Relaxed structures from a DFT study of these cases:
- pseudomorphic Zn on Fe(100)
- Zn (P63/mmc)

They can include metastable forms and reference structures, such as a clean host or a free molecule. Learned potentials proposed many of the starting structures, and made any amorphous part.

Whole layers (Fe10Zn, net moment 26.7 μB), relaxed in r2SCAN+rVV10 with the first 2 atoms held:
11
Lattice="2.8548 0 0 0 2.8548 0 0 0 34.8" pbc="T T F"
Fe 0 0 2
Fe 1.427 1.427 3.427
Fe 0 0 4.867
Fe 1.427 1.427 6.298
Fe 0 0 7.728
Fe 1.427 1.427 9.152
Fe 0 0 10.577
Fe 1.427 1.427 12.017
Fe 0 0 13.433
Fe 1.427 1.427 14.848
Zn 0 0 16.335

Whole layers (Fe10Zn, net moment 21.4 μB), relaxed in PBEsol with the first 2 atoms held:
11
Lattice="2.7866 0 0 0 2.7866 0 0 0 33.9686" pbc="T T F"
Fe 0 0 1.952
Fe 1.393 1.393 3.346
Fe 0 0 4.763
Fe 1.393 1.393 6.158
Fe 0 0 7.545
Fe 1.393 1.393 8.943
Fe 0 0 10.337
Fe 1.393 1.393 11.726
Fe 0 0 13.125
Fe 1.393 1.393 14.463
Zn 0 0 15.949

Whole layers (Fe10Zn, net moment 22.1 μB), relaxed in rev-vdW-DF2 with the first 2 atoms held:
11
Lattice="2.8129 0 0 0 2.8129 0 0 0 34.2891" pbc="T T F"
Fe 0 0 1.971
Fe 1.406 1.406 3.377
Fe 0 0 4.814
Fe 1.406 1.406 6.227
Fe 0 0 7.624
Fe 1.406 1.406 9.036
Fe 2.813 2.813 10.441
Fe 1.406 1.406 11.846
Fe 2.812 2.812 13.254
Fe 1.406 1.406 14.619
Zn 2.812 2.812 16.129

Whole layers (Fe10Zn, net moment 23.7 μB), relaxed in RPBE with the first 2 atoms held:
11
Lattice="2.8608 0 0 0 2.8608 0 0 0 34.8731" pbc="T T F"
Fe 0 0 2.004
Fe 1.43 1.43 3.435
Fe 0 0 4.91
Fe 1.43 1.43 6.358
Fe 0 0 7.789
Fe 1.43 1.43 9.228
Fe 0 0 10.653
Fe 1.43 1.43 12.103
Fe 0 0 13.539
Fe 1.43 1.43 14.971
Zn 0 0 16.51

Whole layers (Fe10Zn2, net moment 21.6 μB), relaxed in PBEsol with the first 2 atoms held:
12
Lattice="2.7866 0 0 0 2.7866 0 0 0 33.9686" pbc="T T F"
Fe 0 0 1.952
Fe 1.393 1.393 3.346
Fe 0 0 4.762
Fe 1.393 1.393 6.159
Fe 0 0 7.545
Fe 1.393 1.393 8.943
Fe 0 0 10.337
Fe 1.393 1.393 11.723
Fe 0 0 13.127
Fe 1.393 1.393 14.452
Zn 0 0 15.999
Zn 1.393 1.393 17.755

Whole layers (Fe10Zn2, net moment 22.2 μB), relaxed in rev-vdW-DF2 with the first 2 atoms held:
12
Lattice="2.8129 0 0 0 2.8129 0 0 0 34.2891" pbc="T T F"
Fe 0 0 1.971
Fe 1.406 1.406 3.377
Fe 0 0 4.814
Fe 1.406 1.406 6.228
Fe 0 0 7.625
Fe 1.407 1.407 9.037
Fe 0 0 10.441
Fe 1.407 1.407 11.844
Fe 0.001 0.001 13.257
Fe 1.407 1.407 14.608
Zn 0.001 0.001 16.173
Zn 1.407 1.407 18.024

Whole layers (Fe10Zn2, net moment 23.9 μB), relaxed in RPBE with the first 2 atoms held:
12
Lattice="2.8608 0 0 0 2.8608 0 0 0 34.8731" pbc="T T F"
Fe 0 0 2.004
Fe 1.43 1.43 3.435
Fe 0 0 4.911
Fe 1.43 1.43 6.359
Fe 0 0 7.793
Fe 1.43 1.43 9.232
Fe 0 0 10.659
Fe 1.43 1.43 12.107
Fe 0 0 13.553
Fe 1.43 1.43 14.966
Zn 0 0 16.571
Zn 1.43 1.43 18.461

Whole layers (Fe10Zn2, net moment 26.9 μB), relaxed in r2SCAN+rVV10 with the first 2 atoms held:
12
Lattice="2.8548 0 0 0 2.8548 0 0 0 34.8" pbc="T T F"
Fe 0 0 2
Fe 1.427 1.427 3.427
Fe 0 0 4.867
Fe 1.427 1.427 6.296
Fe 0 0 7.726
Fe 1.427 1.427 9.151
Fe 0 0 10.574
Fe 1.427 1.427 12.01
Fe 0 0 13.441
Fe 1.427 1.427 14.818
Zn 0 0 16.381
Zn 1.427 1.427 18.012

Whole layers (Fe10Zn3, net moment 21.6 μB), relaxed in PBEsol with the first 2 atoms held:
13
Lattice="2.7866 0 0 0 2.7866 0 0 0 33.9686" pbc="T T F"
Fe 0 0 1.952
Fe 1.393 1.393 3.346
Fe 0 0 4.763
Fe 1.393 1.393 6.16
Fe 0 0 7.546
Fe 1.393 1.393 8.943
Fe 0 0 10.337
Fe 1.393 1.393 11.722
Fe 0 0 13.13
Fe 1.393 1.393 14.454
Zn 0 0 16.017
Zn 1.393 1.393 17.804
Zn 0 0 19.604

Whole layers (Fe10Zn3, net moment 22.3 μB), relaxed in rev-vdW-DF2 with the first 2 atoms held:
13
Lattice="2.8129 0 0 0 2.8129 0 0 0 34.2891" pbc="T T F"
Fe 0 0 1.971
Fe 1.406 1.406 3.377
Fe 0 0 4.814
Fe 1.406 1.406 6.228
Fe 0 0 7.625
Fe 1.406 1.406 9.037
Fe 0 0 10.44
Fe 1.406 1.406 11.843
Fe 0 0 13.261
Fe 1.406 1.406 14.613
Zn 0 0 16.195
Zn 1.406 1.406 18.04
Zn 0 0 19.961

Whole layers (Fe10Zn3, net moment 24.1 μB), relaxed in RPBE with the first 2 atoms held:
13
Lattice="2.8608 0 0 0 2.8608 0 0 0 34.8731" pbc="T T F"
Fe 0 0 2.004
Fe 1.43 1.43 3.435
Fe 0 0 4.911
Fe 1.43 1.43 6.359
Fe 0 0 7.793
Fe 1.43 1.43 9.23
Fe 0 0 10.659
Fe 1.43 1.43 12.107
Fe 0 0 13.559
Fe 1.43 1.43 14.973
Zn 0 0 16.6
Zn 1.43 1.43 18.482
Zn 0 0 20.44

Whole layers (Fe10Zn3, net moment 26.9 μB), relaxed in r2SCAN+rVV10 with the first 2 atoms held:
13
Lattice="2.8548 0 0 0 2.8548 0 0 0 34.8" pbc="T T F"
Fe 0 0 2
Fe 1.427 1.427 3.427
Fe 0 0 4.867
Fe 1.427 1.427 6.298
Fe 0 0 7.728
Fe 1.427 1.427 9.153
Fe 0 0 10.579
Fe 1.427 1.427 12.013
Fe 0 0 13.446
Fe 1.427 1.427 14.835
Zn 0 0 16.394
Zn 1.427 1.427 18.098
Zn 0 0 19.805

Whole layers (Fe10Zn, net moment 27.4 μB), relaxed in r2SCAN+rVV10 with the first 2 atoms held:
11
Lattice="2.8548 0 0 0 2.8548 0 0 0 34.8" pbc="T T F"
Fe 0 0 2
Fe 1.427 1.427 3.427
Fe 0 0 4.866
Fe 1.427 1.427 6.299
Fe 0 0 7.729
Fe 1.427 1.427 9.148
Fe 0 0 10.584
Fe 1.427 1.427 12.02
Fe 0 0 13.379
Zn 1.427 1.427 14.902
Fe 0 0 16.434

Whole layers (Fe10Zn, net moment 22.3 μB), relaxed in PBEsol with the first 2 atoms held:
11
Lattice="2.7866 0 0 0 2.7866 0 0 0 33.9686" pbc="T T F"
Fe 0 0 1.952
Fe 1.393 1.393 3.346
Fe 0 0 4.761
Fe 1.393 1.393 6.151
Fe 0 0 7.533
Fe 1.393 1.393 8.936
Fe 0 0 10.306
Fe 1.393 1.393 11.726
Fe 0 0 13.034
Zn 1.393 1.393 14.614
Fe 0 0 16.199

Whole layers (Fe10Zn, net moment 23 μB), relaxed in rev-vdW-DF2 with the first 2 atoms held:
11
Lattice="2.8129 0 0 0 2.8129 0 0 0 34.2891" pbc="T T F"
Fe 0 0 1.971
Fe 1.406 1.406 3.377
Fe 0 0 4.816
Fe 1.406 1.406 6.22
Fe 0 0 7.62
Fe 1.406 1.406 9.031
Fe 0 0 10.421
Fe 1.406 1.406 11.852
Fe 0 0 13.189
Zn 1.406 1.406 14.792
Fe 0 0 16.405

Whole layers (Fe10Zn, net moment 24.9 μB), relaxed in RPBE with the first 2 atoms held:
11
Lattice="2.8608 0 0 0 2.8608 0 0 0 34.8731" pbc="T T F"
Fe 0 0 2.004
Fe 1.43 1.43 3.435
Fe 0 0 4.912
Fe 1.43 1.43 6.359
Fe 0 0 7.798
Fe 1.43 1.43 9.233
Fe 0 0 10.681
Fe 1.43 1.43 12.144
Fe 0 0 13.543
Zn 1.43 1.43 15.194
Fe 0 0 16.845
